Relaxed structures: Fm-3m Al(100) on I4/mmm Ba2SnO4(001)

9 cells of Al(100) on 4 of Ba2SnO4(001), with [01-1] along [010]; the film is strained by −1.8% and −1.8% in the plane and +2.2% along its normal. The learned potential PET-MAD placed the film on the substrate, for up to three pairs of terminations. DFT then relaxed up to 6 Å on each side of the interface, with the rest of the substrate held and the rest of the film rigid, and the same atoms of each slab alone.

The interface (Al54Ba24O48Sn12), relaxed in r2SCAN+rVV10:
138
Lattice="8.2876 0 0 0 8.2876 0 0 0 44.8" pbc="T T F"
O 4.139 0.004 6.989
O 8.283 0.004 6.989
O 4.139 4.147 6.989
O 8.283 4.147 6.989
Ba 2.072 2.072 7.087
Ba 6.216 2.072 7.087
Ba 2.072 6.216 7.087
Ba 6.216 6.216 7.087
O 2.069 0.001 9.031
Sn 4.14 0.001 9.029
O 6.213 0.001 9.031
Sn 8.284 0.001 9.029
O 4.142 2.074 9.032
O 8.286 2.074 9.032
O 2.069 4.144 9.031
Sn 4.14 4.145 9.029
O 6.213 4.144 9.031
Sn 8.284 4.145 9.029
O 4.142 6.217 9.032
O 8.286 6.217 9.032
Ba 2.067 2.071 10.974
Ba 6.211 2.071 10.974
Ba 2.067 6.215 10.974
Ba 6.211 6.215 10.974
O -0.001 0.005 11.098
O 4.143 0.005 11.098
O -0.001 4.149 11.098
O 4.143 4.149 11.098
O 2.072 2.072 13.594
O 6.216 2.072 13.594
O 2.072 6.216 13.594
O 6.216 6.216 13.594
Ba 0 0 13.719
Ba 4.144 0 13.719
Ba 0 4.144 13.719
Ba 4.144 4.144 13.719
O 2.072 0 15.665
O 6.216 0 15.665
O 0 2.072 15.665
Sn 2.072 2.072 15.665
O 4.144 2.072 15.665
Sn 6.216 2.072 15.665
O 2.072 4.144 15.665
O 6.216 4.144 15.665
O 0 6.216 15.665
Sn 2.072 6.216 15.665
O 4.144 6.216 15.665
Sn 6.216 6.216 15.665
Ba 0 0 17.611
Ba 4.144 0 17.611
Ba 0 4.144 17.611
Ba 4.144 4.144 17.611
O 2.072 2.072 17.736
O 6.216 2.072 17.736
O 2.072 6.216 17.736
O 6.216 6.216 17.736
O 4.138 4.148 20.207
O 4.138 8.284 20.207
O 8.284 4.177 20.264
O 8.283 8.255 20.264
Ba 2.045 2.072 20.368
Ba 6.234 2.072 20.367
Ba 2.039 6.216 20.375
Ba 6.24 6.216 20.375
O 4.138 2.072 22.201
Sn 4.138 4.155 22.248
O 4.138 6.216 22.228
Sn 4.138 8.277 22.248
Sn 8.282 0.002 22.346
Sn 8.282 4.142 22.346
O 2.036 4.15 22.317
O 6.241 4.15 22.314
O 2.035 8.282 22.317
O 6.241 8.282 22.314
O 8.282 2.072 22.355
O 8.283 6.216 22.489
O 4.138 4.149 24.247
O 4.138 8.284 24.247
Ba 2.245 2.072 24.272
Ba 6.03 2.072 24.265
Ba 2.2 6.216 24.352
Ba 6.079 6.216 24.354
O 8.279 0.087 24.496
O 8.278 4.057 24.496
Al 8.27 0.344 26.276
Al 8.27 3.801 26.276
Al 2.473 0.677 27.588
Al 5.74 0.673 27.574
Al 2.473 3.473 27.588
Al 5.74 3.476 27.574
Al 2.721 6.219 27.735
Al 5.423 6.219 27.725
Al 8.216 6.217 27.657
Al 4.092 2.075 29.486
Al 1.281 2.075 29.599
Al 6.888 2.075 29.602
Al 1.285 4.816 29.639
Al 4.083 4.782 29.58
Al 6.873 4.82 29.644
Al 1.285 7.621 29.638
Al 6.873 7.618 29.644
Al 4.083 7.655 29.58
Al 2.704 6.219 31.524
Al 5.458 6.219 31.528
Al 2.701 0.713 31.552
Al 5.463 0.713 31.553
Al 8.226 0.7 31.576
Al 2.701 3.437 31.552
Al 5.463 3.437 31.553
Al 8.226 3.45 31.577
Al 8.226 6.219 31.59
Al 1.319 2.075 33.542
Al 4.082 2.075 33.542
Al 6.844 2.075 33.542
Al 1.319 4.838 33.542
Al 4.082 4.838 33.542
Al 6.844 4.838 33.542
Al 1.319 7.6 33.542
Al 4.082 7.6 33.542
Al 6.844 7.6 33.542
Al 2.698 0.693 35.587
Al 5.461 0.693 35.587
Al 8.223 0.693 35.587
Al 2.698 3.455 35.587
Al 5.461 3.455 35.587
Al 8.223 3.455 35.587
Al 2.698 6.218 35.587
Al 5.461 6.218 35.587
Al 8.223 6.218 35.587
Al 1.318 2.072 37.643
Al 4.08 2.072 37.643
Al 6.843 2.072 37.643
Al 1.318 4.835 37.643
Al 4.08 4.835 37.643
Al 6.843 4.835 37.643
Al 1.318 7.598 37.643
Al 4.08 7.598 37.643
Al 6.843 7.598 37.643

The strained slab of Fm-3m Al(100) alone (Al54), relaxed in r2SCAN+rVV10:
54
Lattice="8.2876 0 0 0 8.2876 0 0 0 24" pbc="T T F"
Al 2.686 0.696 7.089
Al 5.449 0.696 7.089
Al 8.211 0.696 7.089
Al 2.686 3.458 7.089
Al 5.449 3.458 7.089
Al 8.211 3.458 7.089
Al 2.686 6.221 7.089
Al 5.449 6.221 7.089
Al 8.211 6.221 7.089
Al 1.305 2.077 9.082
Al 4.067 2.077 9.082
Al 6.83 2.077 9.082
Al 1.305 4.84 9.082
Al 4.067 4.84 9.082
Al 6.83 4.84 9.082
Al 1.305 7.602 9.082
Al 4.067 7.602 9.082
Al 6.83 7.602 9.082
Al 2.686 0.696 11.01
Al 5.449 0.696 11.01
Al 8.211 0.696 11.01
Al 2.686 3.459 11.01
Al 5.449 3.459 11.01
Al 8.211 3.459 11.01
Al 2.686 6.221 11.01
Al 5.449 6.221 11.01
Al 8.211 6.221 11.01
Al 1.305 2.077 13.02
Al 4.067 2.077 13.02
Al 6.83 2.077 13.02
Al 1.305 4.84 13.02
Al 4.067 4.84 13.02
Al 6.83 4.84 13.02
Al 1.305 7.603 13.02
Al 4.067 7.603 13.02
Al 6.83 7.603 13.02
Al 2.684 0.695 15.065
Al 5.447 0.695 15.065
Al 8.209 0.695 15.065
Al 2.684 3.458 15.065
Al 5.447 3.458 15.065
Al 8.209 3.458 15.065
Al 2.684 6.22 15.065
Al 5.447 6.22 15.065
Al 8.209 6.22 15.065
Al 1.303 2.075 17.121
Al 4.066 2.075 17.121
Al 6.829 2.075 17.121
Al 1.303 4.837 17.121
Al 4.066 4.837 17.121
Al 6.829 4.837 17.121
Al 1.303 7.6 17.121
Al 4.066 7.6 17.121
Al 6.829 7.6 17.121
